Relaxed structures from a DFT study of an O vacancy near the interface of SiO2 on Si3N4

They can include metastable forms and reference structures, such as a clean host or a free molecule. Learned potentials proposed many of the starting structures, and made any amorphous part.

A periodic cell (H11N81O74Si97), relaxed in HSE06:
263
Lattice="11.3 0 0 0 11.3 0 0.0291 0.0511 25.4063" pbc="T T T"
O 6.292 10.12 0.105
Si 6.853 8.594 0.183
N 1.796 6.478 0.348
Si 3.223 9.722 0.294
O 10.482 10.576 0.334
O 9.013 5.904 0.352
N 10.72 7.87 0.43
Si 9.644 2.253 0.702
O 5.004 5.898 0.751
N 4.202 8.349 0.773
N 1.687 9.266 0.878
O 11.09 2.953 0.961
Si 1.159 2.027 1.073
Si 6.143 4.783 1.058
N 3.789 11.133 1.081
N 8.303 3.091 1.29
Si 3.486 3.832 1.327
Si 5.521 10.89 1.265
Si 10.015 6.615 1.403
N 6.282 1.017 1.614
O 2.563 2.544 1.691
N 5.099 3.5 1.704
N 9.276 0.875 1.835
N 6.627 7.938 1.782
Si 10.627 11.124 1.887
N 11.21 5.511 2.003
Si 1.53 6.136 1.97
Si 7.783 1.591 2.074
N 0.685 0.879 2.218
N 2.724 4.967 2.336
Si 5.038 8.394 2.341
N 7.114 5.275 2.413
Si 1.315 9.193 2.574
Si 5.525 2.143 2.709
Si 8.036 3.889 2.799
N 5.215 10.03 2.778
Si 7.396 6.918 2.928
N 9.15 7.107 2.885
H 10.285 9.05 2.94
N 10.994 9.77 2.857
Si 3.772 11.005 2.876
N 1.48 7.543 3.077
N 7.077 2.539 3.405
H 3.633 6.862 3.446
Si 10.981 4.618 3.455
N 2.396 10.179 3.511
N 4.319 1.252 3.626
N 0.877 3.423 3.737
N 9.491 3.847 3.737
N 4.409 7.468 3.66
Si 0.713 1.691 3.829
Si 2.382 4.234 3.843
H 9.738 1.882 4.106
N 10.47 1.283 4.45
Si 9.653 6.719 4.522
N 11.159 5.998 4.638
N 6.823 7.378 4.555
N 2.411 5.658 4.729
Si 1.345 6.914 4.721
N 1.968 1.138 4.896
N 3.435 3.518 4.984
Si 3.534 1.854 5.096
N 8.435 5.557 5.101
Si 5.241 7.199 5.138
Si 1.898 10.715 5.096
H 7.419 2.46 5.199
Si 9.029 4.026 5.455
N 0.331 10.414 5.673
Si 10.288 0.309 5.781
N 9.26 7.783 5.831
Si 7.78 6.853 5.903
N 8.063 2.714 5.957
Si 3.31 4.981 5.954
N 4.869 5.659 6.008
N 1.862 7.691 6.208
N 3.071 10.139 6.24
N 8.924 10.682 6.271
H 10.837 5.016 6.37
H 5.551 10.661 6.435
N 5.062 8.267 6.536
N 4.181 1.529 6.678
N 10.167 4.313 6.656
Si 3.357 8.517 6.791
Si 9.295 9.083 6.886
Si 4.277 11.128 6.974
N 10.733 0.848 7.321
N 2.288 5.165 7.369
Si 5.793 5.271 7.422
N 7 6.555 7.379
Si 0.357 10.636 7.38
Si 7.471 2.489 7.548
N 6.065 3.543 7.646
Si 1.838 6.789 7.74
N 7.692 9.16 7.727
Si 7.981 10.893 7.743
Si 6.326 8.133 7.837
N 6.798 0.869 7.914
N 10.76 9.279 7.947
N 1.632 0.207 8.143
Si 4.681 2.544 8.082
Si 10.256 3.796 8.245
N 0.589 3.157 8.27
N 3.172 7.69 8.322
Si 0.535 1.493 8.414
N 8.931 2.714 8.501
Si 1.962 4.062 8.628
N 4.213 10.845 8.701
N 4.91 5.544 8.843
N 3.27 3.084 8.875
N 0.592 6.95 8.94
Si 5.665 0.37 9.233
N 8.881 11.158 9.18
Si 0.242 8.603 9.299
Si 4.306 7.016 9.438
Si 2.592 10.971 9.435
N 5.624 8.147 9.453
Si 9.412 1.455 9.572
N 10.229 4.859 9.591
H 5.282 4.982 9.598
N 5.097 1.858 9.704
N 1.691 9.55 9.866
N 11.091 1.268 9.973
H 9.385 4.828 10.141
N 1.718 4.834 10.16
Si 0.256 5.741 10.203
N 6.473 10.646 10.29
Si 3.566 2.297 10.41
N 2.408 0.997 10.667
Si 8.057 11.178 10.671
Si 5.88 9.135 10.837
N 10.907 8.679 10.893
N 8.445 1.575 10.966
N 3.875 6.495 11.034
H 8.81 7.024 11.032
Si 2.936 5.026 11.347
Si 0.65 0.866 11.378
Si 1.175 9.215 11.465
N 3.67 3.478 11.704
N 11.182 6.253 11.841
Si 9.977 7.53 11.766
O 7.064 8.739 11.913
N 4.489 9.167 11.911
N 8.715 10.761 12.226
Si 3.774 7.639 12.32
N 0.949 10.681 12.275
N 2.048 8.022 12.396
Si 9.086 1.177 12.479
N 10.787 1.601 12.607
O 2.244 5.423 12.777
Si 1.166 6.624 12.935
O 5.586 4.731 12.986
Si 7.454 9.933 12.992
N 6.105 11.059 13.019
Si 4.508 3.519 13.257
N 9.594 8.145 13.316
Si 4.629 10.245 13.305
H 10.171 8.951 13.531
O 3.279 11.124 13.498
O 8.036 1.664 13.639
O 5.395 2.226 13.574
N 4.653 7.066 13.77
Si 1.718 10.762 13.79
Si 6.517 1.151 13.931
Si 5.978 5.951 13.971
O 7.439 6.722 13.96
Si 0.082 1.885 14.167
O 1.073 3.15 14.287
O 0.859 6.907 14.514
Si 8.405 7.933 14.531
O 0.966 0.603 14.61
O 3.557 3.684 14.599
N 7.577 9.442 14.642
O 1.527 9.449 14.68
N 4.864 9.569 14.896
O 10.189 2.058 15.227
Si 4.533 7.946 15.255
O 6.426 0.548 15.447
Si 2.206 3.331 15.447
O 6.103 5.164 15.399
Si 1.548 8.046 15.463
Si 6.306 10.214 15.619
O 3.067 7.665 15.849
O 9.136 7.786 15.963
O 2.312 1.931 16.307
O 5.663 7.442 16.337
O 1.635 4.501 16.462
Si 10.201 2.058 16.837
Si 6.335 6.006 16.758
O 10.564 5.851 16.859
O 0.833 8.263 16.886
Si 9.323 6.808 17.231
O 6.192 10.023 17.235
O 11.28 0.961 17.342
O 8.665 1.937 17.268
O 7.865 6.083 17.288
Si 1.598 0.929 17.426
Si 0.31 4.747 17.402
O 10.747 3.413 17.462
O 1.915 10.613 17.522
O 5.523 5.287 17.916
Si 1.206 9.263 18.12
O 4.574 2.99 18.531
O 4.385 0.274 18.631
Si 5.843 10.874 18.576
O 6.826 0.817 18.674
Si 7.899 1.979 18.683
O 9.63 7.516 18.668
O 11.074 9.689 18.748
O 2.211 1.6 18.77
O 0.664 5.113 18.92
O 7.137 3.387 19.008
Si 5.662 4.123 19.025
Si 3.786 1.697 19.131
O 2.087 8.405 19.21
Si 9.947 8.85 19.549
O 9.017 1.549 19.759
O 8.532 9.593 19.759
O 6.011 9.954 19.908
O 3.839 6.544 20.195
Si 0.785 4.965 20.522
Si 2.524 7.463 20.483
O 3.883 1.973 20.718
O 1.897 3.817 20.771
Si 7.34 9.863 20.837
Si 4.923 5.507 20.875
O 1.336 6.44 20.959
O 10.561 8.739 21.057
Si 8.966 0.991 21.275
O 10.689 4.52 21.28
Si 3.185 3.187 21.521
O 7.668 11.319 21.521
O 10.241 0.059 21.601
O 2.903 8.451 21.722
O 4.187 4.418 21.843
O 5.922 6.394 21.806
O 7.21 8.684 21.944
O 8.978 2.396 22.088
Si 10.832 9.951 22.129
O 1.114 10.24 22.337
Si 10.076 3.541 22.465
Si 6.805 7.341 22.79
O 2.721 2.491 22.875
O 11.322 2.666 22.983
Si 2.189 9.201 22.953
O 8.103 6.476 23.253
O 10.137 9.469 23.499
Si 1.427 2.943 23.693
O 9.374 4.34 23.688
O 1.439 4.623 23.746
O 1.279 8.148 23.793
O 3.664 6.514 23.98
O 3.21 9.837 24.051
N 6.095 7.747 24.316
Si 8.352 5.363 24.419
Si 2.523 5.501 24.585
H 9.565 1.823 24.734
O 1.498 1.888 24.92
O 6.946 4.753 25
Si 4.703 7.139 25.094
Si 9.949 9.261 25.083
O 3.326 4.228 25.188
O 8.429 8.86 25.31
Si 1.075 7.996 25.383

A periodic cell (H22N162O149Si194, charge +2), relaxed in HSE06:
527
Lattice="11.3 11.3 0 -11.3 11.3 0 0.0291 0.0511 25.4063" pbc="T T T"
O -2.872 8.784 0.052
O -4.972 10.138 0.146
O 6.301 10.172 0.151
N 1.903 6.501 0.27
Si -4.434 8.611 0.272
Si 6.901 8.677 0.282
Si -8.07 9.723 0.308
Si 3.221 9.785 0.32
O -0.798 10.575 0.331
O 10.546 10.608 0.307
O -2.264 5.896 0.351
N -0.541 7.851 0.422
O -2.276 17.208 0.397
N 1.8 17.77 0.353
N -0.57 19.178 0.44
Si -1.667 2.237 0.65
O 4.997 5.904 0.685
Si -1.659 13.572 0.697
O -0.191 2.911 0.821
N -7.094 8.366 0.818
N 4.195 8.385 0.776
O 5.006 17.212 0.788
N 1.698 9.281 0.881
N 1.692 20.565 0.878
Si 1.181 2.004 0.986
O -0.214 14.268 0.959
Si -5.139 16.093 1.048
N -7.508 11.144 1.079
N 3.789 11.176 1.112
Si 1.154 13.339 1.066
Si 6.143 16.095 1.081
N -2.969 3.1 1.286
Si 3.507 3.828 1.287
Si -5.777 10.906 1.284
Si 5.518 10.94 1.303
N -3.005 14.413 1.282
Si 3.492 15.135 1.331
Si -1.27 6.612 1.404
Si -1.269 17.935 1.435
N -5.022 12.339 1.611
N 6.29 12.35 1.639
O -8.727 13.851 1.602
O 2.565 13.846 1.674
N -6.186 14.816 1.674
N 5.103 14.815 1.729
N -4.68 7.954 1.849
N 6.619 7.962 1.825
N -2.027 12.189 1.819
N 9.281 12.17 1.802
Si 1.573 6.143 1.927
Si -0.673 11.139 1.887
Si 10.647 11.141 1.872
N -0.043 5.511 1.957
N -0.084 16.821 2.018
Si 1.539 17.438 1.979
Si -3.519 12.907 2.07
Si 7.802 12.91 2.08
N 0.705 0.898 2.176
N 0.685 12.188 2.212
N 2.754 4.968 2.293
N 2.726 16.264 2.343
N -4.166 5.282 2.418
Si -6.267 8.417 2.391
Si 5.036 8.426 2.385
N -4.195 16.596 2.41
Si 1.316 9.205 2.579
Si 1.318 20.496 2.575
Si -5.774 13.461 2.706
Si 5.542 13.472 2.739
Si -3.233 3.904 2.794
N -0.306 9.773 2.848
N -6.088 10.061 2.801
N 5.206 10.06 2.799
Si -3.264 15.206 2.801
N -0.3 21.087 2.842
N -2.13 7.097 2.887
H -1.018 9.058 2.949
Si -7.536 11.026 2.876
Si 3.764 11.039 2.908
N -2.149 18.423 2.905
Si -3.894 6.916 2.958
N 1.51 7.544 3.042
Si -3.899 18.226 2.962
H -1.02 20.386 2.968
N 1.481 18.849 3.083
Si -0.285 4.627 3.43
N -4.226 13.861 3.4
N 7.107 13.862 3.411
H 3.615 6.904 3.476
N -8.907 10.191 3.505
N 2.394 10.187 3.518
Si -0.315 15.922 3.466
H 3.618 18.197 3.489
N -6.991 12.581 3.61
N 4.328 12.575 3.647
N 0.909 3.427 3.692
N -1.774 3.858 3.721
N -6.899 7.494 3.702
N 4.411 7.486 3.68
N 0.878 14.724 3.741
N -1.811 15.154 3.735
Si 0.732 1.696 3.799
Si 2.411 4.24 3.815
Si 0.713 12.994 3.831
Si 2.384 15.539 3.853
H -1.546 1.875 4.082
H -1.562 13.187 4.109
N -0.811 1.274 4.421
N -0.833 12.574 4.439
Si -1.63 6.711 4.529
Si -1.645 18.02 4.541
N -0.116 6.001 4.611
N -4.468 7.365 4.58
N 6.822 7.385 4.576
N -0.14 17.3 4.649
N 2.439 5.666 4.695
Si 1.365 6.915 4.703
N 2.413 16.965 4.733
Si 1.345 18.22 4.731
N -9.329 12.442 4.885
N 1.968 12.439 4.898
N 3.448 3.525 4.969
N 3.431 14.825 5
N -2.845 5.548 5.1
Si -9.401 10.717 5.095
Si 1.895 10.717 5.108
Si -7.767 13.161 5.096
Si 3.529 13.164 5.116
N -2.874 16.858 5.099
Si -6.052 7.2 5.164
Si 5.243 7.205 5.162
H -3.892 13.761 5.201
H 7.432 13.766 5.199
Si -2.246 4.016 5.447
Si -2.279 15.324 5.456
N 0.327 10.408 5.669
N 0.332 21.708 5.665
N -2.025 7.769 5.839
Si -1.018 11.603 5.774
Si 10.292 11.608 5.765
N -2.04 19.075 5.85
Si 3.313 4.983 5.943
Si -3.504 6.836 5.918
Si -3.519 18.15 5.923
N 4.869 5.663 6.015
N -3.244 14.011 5.954
N 8.079 14.011 5.955
Si 3.308 16.29 5.964
N 4.87 16.96 6.018
N 1.874 7.682 6.196
N -8.227 10.138 6.234
N 3.071 10.137 6.244
N 1.859 18.995 6.215
N -2.379 10.673 6.266
N 8.926 10.68 6.265
H -0.42 4.985 6.367
H -5.75 10.667 6.427
H 5.551 10.664 6.424
H -0.468 16.313 6.371
N -1.106 4.295 6.646
N -6.233 8.268 6.554
N 5.064 8.273 6.552
N -7.125 12.833 6.678
N 4.177 12.828 6.689
N -1.141 15.611 6.654
Si -7.942 8.519 6.796
Si 3.358 8.518 6.8
Si -2.005 9.076 6.887
Si -2.007 20.384 6.893
Si -7.024 11.128 6.97
Si 4.281 11.126 6.975
N -0.564 0.849 7.304
N -0.571 12.145 7.31
N 2.283 5.155 7.352
N -4.291 6.544 7.389
Si 0.351 10.634 7.377
N 2.283 16.469 7.374
Si -5.512 16.568 7.433
Si 5.796 16.564 7.429
N -4.304 17.852 7.395
Si 0.353 21.933 7.373
Si -3.834 13.784 7.548
Si 7.474 13.786 7.545
N -5.238 14.841 7.65
N 6.068 14.836 7.645
Si 1.837 6.779 7.731
N -3.604 9.152 7.728
N 7.689 9.161 7.729
Si -3.323 10.887 7.738
Si 7.979 10.895 7.738
Si 1.831 18.092 7.746
Si -4.969 8.124 7.845
Si 6.325 8.134 7.852
N -0.54 9.276 7.944
N -4.507 12.164 7.913
N 6.796 12.166 7.915
N -0.545 20.581 7.948
N -9.671 11.499 8.14
N 1.627 11.502 8.139
Si -6.62 13.841 8.087
Si 4.681 13.843 8.09
Si -1.038 3.788 8.241
Si -1.048 15.09 8.241
N 0.595 3.151 8.275
N 3.17 7.676 8.325
N 0.586 14.454 8.26
N 3.167 18.991 8.326
Si 0.532 1.487 8.406
Si 0.53 12.791 8.403
N -2.367 2.71 8.5
N -2.374 14.008 8.498
Si 1.966 4.059 8.626
Si 1.958 15.359 8.627
N -7.092 10.842 8.697
N 4.213 10.837 8.7
N 4.909 16.836 8.845
N 4.902 5.537 8.853
N 0.59 6.942 8.928
N -8.026 14.386 8.887
N 3.268 14.384 8.88
N 0.583 18.249 8.943
N -2.425 11.154 9.177
N 8.874 11.153 9.18
Si -5.64 11.663 9.231
Si 5.663 11.663 9.238
Si 0.243 8.594 9.291
Si 0.229 19.9 9.303
Si -8.713 10.963 9.432
Si 2.59 10.965 9.429
Si 4.301 18.309 9.434
Si 4.301 7.009 9.45
N -5.678 8.136 9.456
N 5.618 8.141 9.468
N -1.072 4.854 9.582
Si -1.896 12.752 9.572
Si 9.404 12.751 9.575
N -1.08 16.152 9.585
H -6.023 16.273 9.606
H 5.282 16.281 9.605
N -6.204 13.151 9.709
N 5.093 13.151 9.708
N 1.694 9.539 9.861
N 1.678 20.845 9.869
N -0.216 1.258 9.962
N -0.216 12.564 9.96
H -1.918 4.824 10.131
H -1.932 16.134 10.124
N 1.723 4.835 10.158
Si 0.253 5.736 10.194
N 1.705 16.124 10.16
Si 0.244 17.034 10.198
N -4.836 10.639 10.292
N 6.463 10.637 10.304
Si -7.734 13.588 10.416
Si 3.562 13.592 10.413
Si -3.251 11.17 10.665
Si 8.051 11.166 10.671
N -8.896 12.29 10.667
N 2.404 12.289 10.664
Si -5.432 9.128 10.833
N -0.393 8.668 10.883
Si 5.872 9.125 10.853
N -0.408 19.97 10.899
H -2.503 7.031 11.033
N -2.867 12.867 10.967
N 8.433 12.864 10.969
N 3.861 17.786 11.026
H -2.51 18.32 11.037
N 3.883 6.483 11.057
Si 2.925 16.317 11.343
Si 0.644 0.852 11.362
Si 2.931 5.018 11.355
Si 0.647 12.153 11.356
Si 1.172 9.203 11.457
Si 1.163 20.504 11.465
N -7.624 14.771 11.725
N 3.666 14.773 11.709
N -0.13 6.243 11.833
Si -1.328 7.528 11.76
N -0.136 17.542 11.837
Si -1.339 18.818 11.771
O -4.253 8.732 11.914
O 7.05 8.726 11.936
N 4.484 9.146 11.94
N -6.829 9.16 11.902
N 8.701 10.75 12.233
N -2.601 10.752 12.224
Si -7.539 7.626 12.309
Si 3.76 7.624 12.343
N -10.365 10.672 12.27
N 0.939 10.671 12.261
N 2.035 8.008 12.405
N 2.035 19.312 12.403
Si -2.227 12.464 12.477
Si 9.071 12.465 12.48
N -0.525 1.587 12.584
N -0.524 12.885 12.581
O 2.234 5.413 12.784
O 2.234 16.716 12.773
Si 1.146 6.608 12.93
Si 1.15 17.908 12.925
Si -3.864 9.925 12.986
Si 7.439 9.929 13.004
N -5.218 11.047 13.028
N 6.085 11.049 13.044
O 5.607 16.028 12.953
O -5.706 16.008 13.081
N -1.689 8.159 13.314
Si -6.697 10.227 13.299
Si 4.611 10.231 13.324
Si -6.806 14.803 13.284
Si 4.517 14.833 13.254
N -1.731 19.417 13.336
H -1.133 8.987 13.499
O -8.046 11.103 13.513
O 3.255 11.097 13.52
H -1.152 20.223 13.55
O -5.924 13.511 13.627
O 5.385 13.53 13.593
N -6.644 7.046 13.749
O -3.275 12.936 13.658
O 8.027 12.942 13.655
N 4.618 7.048 13.834
Si -9.611 10.741 13.787
Si 1.688 10.743 13.782
Si -5.289 5.958 13.922
O -3.842 6.747 13.896
Si -4.798 12.425 13.944
Si 6.501 12.447 13.948
Si 0.091 1.88 14.122
Si 0.109 13.18 14.112
Si -5.36 17.244 14.051
O -3.903 18.004 14.059
O 1.127 3.111 14.209
O 1.169 14.385 14.183
O 0.821 6.874 14.512
Si -2.886 7.937 14.515
O 0.819 18.176 14.504
O 3.562 3.701 14.648
N -3.733 9.435 14.637
O -10.362 11.886 14.611
O 0.928 11.875 14.609
O 3.581 15.046 14.611
Si -2.915 19.231 14.557
O 1.465 9.429 14.664
N 7.559 9.437 14.658
O 1.471 20.732 14.678
N -6.461 9.541 14.887
N 4.842 9.558 14.926
O -1.076 2.136 15.187
Si -6.795 7.914 15.232
O -1.057 13.446 15.184
O -5.096 5.177 15.342
Si 4.459 7.956 15.3
Si 2.181 3.304 15.427
Si 2.226 14.594 15.405
Si 1.512 19.319 15.44
Si 1.474 8.034 15.451
O -4.903 11.82 15.468
O 6.398 11.845 15.467
O -5.246 16.488 15.532
Si -5.02 10.175 15.604
Si 6.288 10.212 15.633
O 3.032 18.937 15.81
O 2.989 7.671 15.873
O -2.193 7.778 15.966
O -2.218 19.077 16.007
O 2.433 13.184 16.233
O -5.694 7.41 16.337
O -8.963 13.199 16.282
O 1.465 15.639 16.448
O 1.517 4.409 16.463
O 5.505 7.446 16.486
Si -4.982 5.992 16.728
Si -1.098 1.991 16.783
Si -1.045 13.261 16.774
O -0.835 5.817 16.875
O 0.755 8.27 16.872
O -0.869 17.076 16.856
Si -5.027 17.382 16.86
O 0.807 19.52 16.875
O -5.158 9.943 17.224
O 6.178 9.989 17.248
O -2.513 12.721 17.154
O 8.709 12.889 17.161
O 0.009 0.928 17.273
Si -2.024 6.837 17.264
O 0.115 12.279 17.269
Si -2.018 18.117 17.281
Si 0.187 4.687 17.398
O -3.501 6.157 17.374
Si -9.693 12.17 17.351
Si 1.721 12.208 17.36
Si 0.155 15.942 17.393
O -3.533 17.475 17.439
O -0.7 3.36 17.508
O -9.356 10.568 17.455
O 1.976 10.581 17.467
O -0.808 14.654 17.517
O 5.465 16.443 17.763
O -6.721 13.931 18.004
O -5.803 16.455 18.016
Si 1.19 9.282 18.071
Si -5.529 14.92 18.149
Si 1.217 20.533 18.083
O 4.699 14.099 18.391
O -4.064 14.454 18.433
Si -3.306 12.954 18.508
Si -5.491 10.705 18.605
Si 5.846 10.787 18.624
Si 7.967 13.114 18.565
O 7.282 14.577 18.622
O -1.654 7.58 18.68
O -0.212 9.753 18.738
O -4.526 11.98 18.685
O 6.84 12.02 18.746
O -9.103 12.821 18.742
O 2.282 12.874 18.725
O -1.631 18.816 18.697
O -0.191 20.996 18.735
O -6.948 11.411 18.778
O 4.389 11.467 18.771
Si 5.803 15.228 18.754
O 0.586 5.106 18.896
O 0.555 16.352 18.885
Si -7.535 12.882 19.032
Si 3.841 12.951 19.141
O 2.069 8.403 19.163
O 2.113 19.704 19.173
Si -1.324 8.913 19.567
Si -1.306 20.164 19.559
O -2.322 12.823 19.743
O 9.066 12.814 19.705
O -2.739 9.647 19.82
O 8.582 9.611 19.762
O -5.277 9.801 19.927
O 6.051 9.839 19.934
O 5.736 15.933 20.196
O 3.835 17.871 20.221
O -7.267 13.642 20.432
Si 0.701 5.067 20.495
Si 0.731 16.267 20.483
Si 2.501 18.774 20.466
Si 2.293 7.652 20.584
O 1.97 4.078 20.74
O 3.92 13.414 20.683
O 1.836 15.117 20.725
O 3.626 6.709 20.81
Si 7.394 9.875 20.839
O 1.095 6.596 20.925
Si -3.961 9.856 20.882
O 1.298 17.745 20.882
O -0.666 8.864 21.071
Si 4.833 16.92 21.097
O -0.691 20.066 21.064
Si 8.979 12.304 21.237
O -0.631 4.533 21.279
Si -2.443 12.34 21.292
O -0.658 15.853 21.274
Si 3.211 3.331 21.421
O 7.673 11.347 21.491
O -3.751 11.372 21.495
Si 3.127 14.548 21.515
O 10.245 11.377 21.616
O 2.64 8.793 21.678
O -1.197 11.416 21.686
O 2.852 19.762 21.71
O -2.34 2.418 22.029
O 4.251 4.46 21.979
O -5.511 6.546 21.988
O -4.037 8.723 22.028
O 7.324 8.738 21.999
O -2.405 13.776 22.037
O 3.982 15.848 21.972
Si 4.377 6.054 22.067
O 5.878 6.545 22.101
Si -0.562 10.038 22.213
Si -0.458 21.274 22.151
O -10.183 10.277 22.391
Si -1.255 3.547 22.45
Si -1.26 14.871 22.452
O 0.954 10.487 22.587
O -8.627 13.735 22.628
O 2.643 13.758 22.813
O 0.001 2.662 22.945
Si -4.488 7.4 22.888
Si 6.935 7.473 22.921
Si -9.118 9.203 22.97
Si 2.078 9.435 23.031
O -0.03 13.981 22.974
O -3.204 6.481 23.273
O -3.106 17.856 23.323
O -1.275 9.432 23.521
O -1.179 20.769 23.501
Si 1.446 2.877 23.574
O 1.508 4.578 23.645
O -1.94 4.336 23.684
O 3.754 6.435 23.72
Si 1.389 14.239 23.676
O -1.937 15.658 23.695
O 1.298 8.226 23.79
O 1.445 15.915 23.757
O 1.268 19.447 23.797
O 3.675 17.844 24.016
O -8.074 9.816 24.06
O 3.204 9.946 24.079
Si -2.955 5.361 24.433
N -5.177 7.778 24.407
N 6.155 7.848 24.393
Si 2.524 5.453 24.538
Si -2.912 16.689 24.455
Si 2.54 16.798 24.588
H -1.743 13.147 24.728
H 9.482 13.106 24.689
O 1.592 1.877 24.828
O 1.475 13.191 24.908
O -4.36 4.76 25.018
O -4.349 16.102 24.981
O 3.395 4.247 25.132
Si -6.591 7.159 25.142
Si 4.782 7.219 25.138
Si -1.353 9.252 25.122
Si -1.311 20.586 25.096
O 3.355 15.533 25.188
Si 1.102 8.023 25.375
O 8.464 8.93 25.389
Si 1.086 19.288 25.391
